Relaxed structures from a DFT study of F on O's site next to a vacancy of Ga in Ga2O3 (C2/m); on the Ga site with 4 O at a mean 1.84 Å and the O site with 3 Ga at a mean 1.91 Å

They can include metastable forms, forms that only their symmetry keeps from distorting, and reference structures, such as a clean host or a free molecule. Many lattices were held, and may come from another functional. Learned potentials proposed many of the starting structures, and made any amorphous part.

A supercell with the defect (1 F, 67 Ga and 101 O atoms, charge +1, net moment 3 μB), relaxed in HSE06:
169
Lattice="-3.3507 -4.5598 -11.2842 -1.3888 -12.1593 5.641 -10.8679 6.0797 -5.6454" pbc="T T T"
Ga -13.517 1.521 -15.275
O -13.055 -4.564 -13.491
O -13.053 -1.519 -13.497
O -13.053 1.526 -13.501
Ga -10.167 -3.025 -12.964
Ga -10.171 0.024 -12.954
O -9.19 -1.503 -12.664
O -9.196 -4.548 -12.63
Ga -13.412 -6.083 -12.343
Ga -13.402 -3.036 -12.346
Ga -13.387 0.002 -12.34
O -11.502 -6.088 -11.65
O -11.506 -3.042 -11.659
O -11.509 0 -11.651
O -5.39 -4.561 -11.649
O -13.561 -7.594 -10.931
O -7.454 -6.078 -10.905
O -13.554 -4.577 -10.919
O -7.449 -3.047 -10.919
O -13.554 -1.534 -10.922
Ga -11.668 -7.639 -10.318
Ga -11.665 -4.532 -10.308
Ga -11.684 -10.645 -10.245
Ga -5.554 -6.077 -10.23
Ga -5.556 -3.04 -10.237
Ga -11.677 -1.527 -10.233
Ga -11.674 1.496 -10.242
O -3.636 -6.076 -9.922
O -9.771 -1.536 -9.915
O -9.765 1.507 -9.922
O -9.803 -7.599 -9.841
O -9.801 -4.574 -9.839
Ga -8.781 -9.121 -9.62
Ga -8.789 -6.087 -9.601
Ga -8.781 -3.051 -9.62
Ga -8.782 -0.016 -9.625
F -12.022 -6.088 -9.165
O -12.028 -12.152 -9.088
O -12.02 -9.09 -9.095
O -5.889 -7.594 -9.071
O -5.887 -4.558 -9.075
O -12.014 -3.081 -9.083
O -5.9 -1.521 -9.084
O -12.021 -0.016 -9.077
O -12.003 3.018 -9.071
O -8.334 -12.147 -7.852
O -8.33 -9.103 -7.846
O -8.32 -6.083 -7.834
O -8.332 -3.062 -7.845
O -8.337 -0.017 -7.849
Ga -5.44 -13.671 -7.289
Ga -5.439 -10.636 -7.302
Ga -11.608 -9.077 -7.32
Ga -5.408 -7.599 -7.305
Ga -5.409 -4.561 -7.307
Ga -11.61 -3.087 -7.309
Ga -5.45 -1.525 -7.31
Ga -11.562 -0.028 -7.301
Ga -11.564 3.02 -7.288
O -4.449 -12.156 -7.01
O -10.595 -10.6 -7.031
O -4.437 -9.126 -7.013
O -4.425 -6.079 -7.015
O -4.442 -3.032 -7.016
O -10.598 -1.564 -7.02
O -10.581 1.498 -7.011
O -10.578 4.549 -7.043
O -10.57 -7.57 -6.911
O -10.571 -4.594 -6.901
Ga -8.67 -13.67 -6.696
Ga -8.677 -10.629 -6.692
Ga -8.597 -7.593 -6.665
Ga -8.598 -4.572 -6.665
Ga -2.539 -3.039 -6.694
Ga -8.681 -1.534 -6.69
Ga -8.672 1.511 -6.696
O -6.785 -13.679 -6.007
O -6.776 -10.641 -6.008
O -12.915 -9.115 -6.009
O -6.74 -7.602 -6
O -6.739 -4.559 -6.001
O -6.779 -1.523 -6.008
O -6.788 1.521 -6.014
O -13.015 -6.08 -5.9
O -8.837 -12.157 -5.286
O -8.807 -9.121 -5.28
O -8.782 -6.08 -5.274
O -2.691 -4.558 -5.279
O -8.806 -3.041 -5.276
O -2.694 -1.511 -5.273
O -8.835 -0.008 -5.283
O -8.833 3.044 -5.292
Ga -6.946 -12.158 -4.6
Ga -6.922 -9.126 -4.591
Ga -13.068 -7.653 -4.575
Ga -6.907 -6.082 -4.575
Ga -6.919 -3.033 -4.595
Ga -6.947 0 -4.606
Ga -6.949 3.043 -4.604
O -11.121 -7.624 -4.438
O -11.123 -4.541 -4.433
O -5.028 -15.201 -4.29
O -5.029 -12.161 -4.273
O -5.015 -9.12 -4.273
O -5.004 -6.08 -4.264
O -5.013 -3.035 -4.264
O -11.157 -1.514 -4.272
O -5.036 0.004 -4.269
O -11.157 1.526 -4.267
Ga -10.178 -6.083 -4.051
Ga -4.044 -13.684 -3.993
Ga -4.039 -10.642 -3.988
Ga -10.154 -9.142 -3.998
Ga -4.024 -7.603 -3.977
Ga -4.024 -4.555 -3.976
Ga -10.155 -3.024 -3.997
Ga -4.041 -1.508 -3.978
Ga -10.169 0.007 -3.981
Ga -10.165 3.045 -3.987
O -7.285 -10.641 -3.44
O -7.264 -7.604 -3.435
O -7.26 -4.554 -3.438
O -7.273 -1.518 -3.437
O -7.286 1.522 -3.447
O -9.765 -6.086 -2.261
O -3.592 -13.681 -2.217
O -3.593 -10.639 -2.211
O -9.729 -9.123 -2.224
O -3.573 -7.605 -2.201
O -3.581 -4.554 -2.198
O -9.726 -3.048 -2.22
O -3.588 -1.512 -2.2
O -3.588 1.525 -2.208
Ga -6.838 -10.636 -1.667
Ga -6.817 -7.601 -1.661
Ga -6.801 -4.561 -1.671
Ga -6.809 -1.513 -1.671
O -5.857 -12.161 -1.375
O -5.84 -9.125 -1.368
O -5.827 -6.083 -1.371
O -11.969 -4.558 -1.403
O -5.839 -3.035 -1.34
Ga -3.964 -12.16 -1.109
Ga -10.056 -7.603 -1.069
Ga -10.063 -4.575 -1.078
Ga -3.935 -9.12 -1.046
Ga -3.919 -6.08 -1.047
Ga -3.923 -3.035 -1.04
Ga -3.929 0.007 -1.042
O -2.051 -9.125 -0.356
O -8.174 -7.591 -0.382
O -2.037 -6.079 -0.358
O -8.165 -4.569 -0.392
O -2.039 -3.036 -0.355
O -10.218 -6.07 0.34
O -4.09 -10.644 0.369
O -4.091 -7.599 0.367
O -4.094 -4.552 0.371
Ga -2.202 -7.579 1.048
Ga -2.206 -10.59 1.072
Ga -2.202 -4.552 1.055
O -6.426 -9.113 1.363
O -6.425 -6.073 1.364
Ga -5.442 -10.634 1.659
Ga -5.437 -7.594 1.658
O -2.485 -12.162 2.192
O -2.53 -9.102 2.216
O -2.545 -6.071 2.21
Ga -2.086 -12.166 3.989

A supercell with the defect (1 F, 67 Ga and 101 O atoms, charge +1, net moment 1 μB), relaxed in HSE06:
169
Lattice="-3.3507 -4.5598 -11.2842 -1.3888 -12.1593 5.641 -10.8679 6.0797 -5.6454" pbc="T T T"
Ga -13.517 1.521 -15.275
O -13.055 -4.564 -13.491
O -13.053 -1.519 -13.498
O -13.053 1.527 -13.501
Ga -10.167 -3.025 -12.965
Ga -10.171 0.024 -12.955
O -9.19 -1.504 -12.665
O -9.195 -4.548 -12.63
Ga -13.412 -6.083 -12.343
Ga -13.401 -3.036 -12.347
Ga -13.387 0.002 -12.34
O -11.506 -3.042 -11.659
O -11.509 0 -11.651
O -11.501 -6.088 -11.65
O -5.39 -4.561 -11.649
O -13.561 -7.594 -10.931
O -7.455 -6.078 -10.905
O -13.554 -4.577 -10.919
O -7.449 -3.047 -10.919
O -13.554 -1.533 -10.922
Ga -11.668 -7.639 -10.318
Ga -11.665 -4.532 -10.308
Ga -11.684 -10.645 -10.245
Ga -5.555 -6.077 -10.23
Ga -5.556 -3.04 -10.237
Ga -11.677 -1.526 -10.233
Ga -11.674 1.496 -10.241
O -3.637 -6.076 -9.922
O -9.771 -1.536 -9.914
O -9.765 1.508 -9.921
O -9.804 -7.598 -9.839
O -9.802 -4.574 -9.837
Ga -8.781 -9.12 -9.62
Ga -8.788 -6.086 -9.601
Ga -8.781 -3.051 -9.62
Ga -8.782 -0.015 -9.625
F -12.022 -6.088 -9.164
O -12.028 -12.152 -9.088
O -12.02 -9.09 -9.095
O -5.889 -7.594 -9.071
O -5.888 -4.558 -9.076
O -12.015 -3.08 -9.084
O -5.9 -1.521 -9.085
O -12.021 -0.016 -9.077
O -12.003 3.018 -9.07
O -8.335 -12.147 -7.852
O -8.331 -9.103 -7.846
O -8.318 -6.083 -7.834
O -8.331 -3.061 -7.845
O -8.336 -0.016 -7.849
Ga -5.44 -13.67 -7.289
Ga -5.439 -10.636 -7.302
Ga -11.609 -9.077 -7.32
Ga -5.408 -7.599 -7.305
Ga -5.41 -4.561 -7.308
Ga -11.61 -3.087 -7.309
Ga -5.451 -1.525 -7.311
Ga -11.562 -0.028 -7.301
Ga -11.564 3.02 -7.288
O -4.449 -12.155 -7.011
O -10.595 -10.599 -7.032
O -4.437 -9.126 -7.013
O -4.425 -6.079 -7.016
O -4.442 -3.032 -7.017
O -10.598 -1.564 -7.022
O -10.581 1.499 -7.012
O -10.578 4.55 -7.043
O -10.571 -7.57 -6.912
O -10.569 -4.593 -6.907
Ga -8.671 -13.67 -6.696
Ga -8.677 -10.629 -6.693
Ga -8.598 -7.593 -6.666
Ga -8.597 -4.571 -6.666
Ga -2.539 -3.039 -6.693
Ga -8.681 -1.534 -6.69
Ga -8.672 1.511 -6.696
O -6.784 -13.679 -6.007
O -6.776 -10.641 -6.008
O -12.915 -9.115 -6.009
O -6.74 -7.602 -6
O -6.739 -4.559 -6.001
O -6.778 -1.523 -6.008
O -6.787 1.521 -6.014
O -13.015 -6.081 -5.9
O -8.837 -12.157 -5.286
O -8.807 -9.12 -5.281
O -8.782 -6.08 -5.274
O -2.691 -4.558 -5.279
O -8.806 -3.041 -5.276
O -2.694 -1.512 -5.273
O -8.835 -0.008 -5.283
O -8.833 3.043 -5.293
Ga -6.946 -12.158 -4.6
Ga -6.922 -9.126 -4.592
Ga -13.069 -7.653 -4.574
Ga -6.908 -6.082 -4.575
Ga -6.919 -3.033 -4.595
Ga -6.947 0 -4.606
Ga -6.949 3.043 -4.605
O -11.121 -7.624 -4.437
O -11.123 -4.541 -4.432
O -5.028 -15.201 -4.289
O -5.029 -12.161 -4.273
O -5.016 -9.121 -4.273
O -5.005 -6.08 -4.264
O -5.014 -3.036 -4.263
O -11.156 -1.514 -4.272
O -5.036 0.004 -4.268
O -11.157 1.526 -4.267
Ga -10.178 -6.083 -4.05
Ga -4.044 -13.684 -3.992
Ga -4.039 -10.642 -3.988
Ga -10.154 -9.142 -3.998
Ga -4.025 -7.604 -3.977
Ga -4.024 -4.556 -3.976
Ga -10.155 -3.024 -3.996
Ga -4.041 -1.509 -3.977
Ga -10.169 0.007 -3.981
Ga -10.165 3.045 -3.987
O -7.285 -10.641 -3.441
O -7.265 -7.604 -3.435
O -7.26 -4.555 -3.438
O -7.274 -1.518 -3.437
O -7.286 1.522 -3.447
O -9.765 -6.086 -2.261
O -3.59 -13.681 -2.217
O -3.591 -10.639 -2.211
O -9.729 -9.123 -2.223
O -3.572 -7.606 -2.202
O -3.581 -4.554 -2.198
O -9.725 -3.048 -2.22
O -3.588 -1.512 -2.2
O -3.588 1.525 -2.208
Ga -6.838 -10.636 -1.667
Ga -6.817 -7.601 -1.661
Ga -6.801 -4.562 -1.671
Ga -6.809 -1.513 -1.671
O -5.857 -12.161 -1.377
O -5.84 -9.125 -1.369
O -5.827 -6.083 -1.372
O -11.969 -4.558 -1.403
O -5.839 -3.036 -1.34
Ga -3.964 -12.161 -1.109
Ga -10.056 -7.603 -1.069
Ga -10.063 -4.574 -1.078
Ga -3.934 -9.12 -1.046
Ga -3.919 -6.08 -1.047
Ga -3.923 -3.035 -1.04
Ga -3.929 0.007 -1.042
O -2.05 -9.125 -0.356
O -8.173 -7.592 -0.382
O -2.037 -6.079 -0.358
O -8.165 -4.569 -0.392
O -2.039 -3.036 -0.355
O -10.218 -6.07 0.341
O -4.089 -10.644 0.369
O -4.091 -7.599 0.367
O -4.095 -4.552 0.37
Ga -2.201 -7.579 1.047
Ga -2.206 -10.589 1.073
Ga -2.202 -4.552 1.055
O -6.425 -9.113 1.364
O -6.425 -6.073 1.365
Ga -5.442 -10.634 1.659
Ga -5.436 -7.594 1.658
O -2.486 -12.162 2.192
O -2.529 -9.101 2.216
O -2.545 -6.071 2.21
Ga -2.086 -12.165 3.989
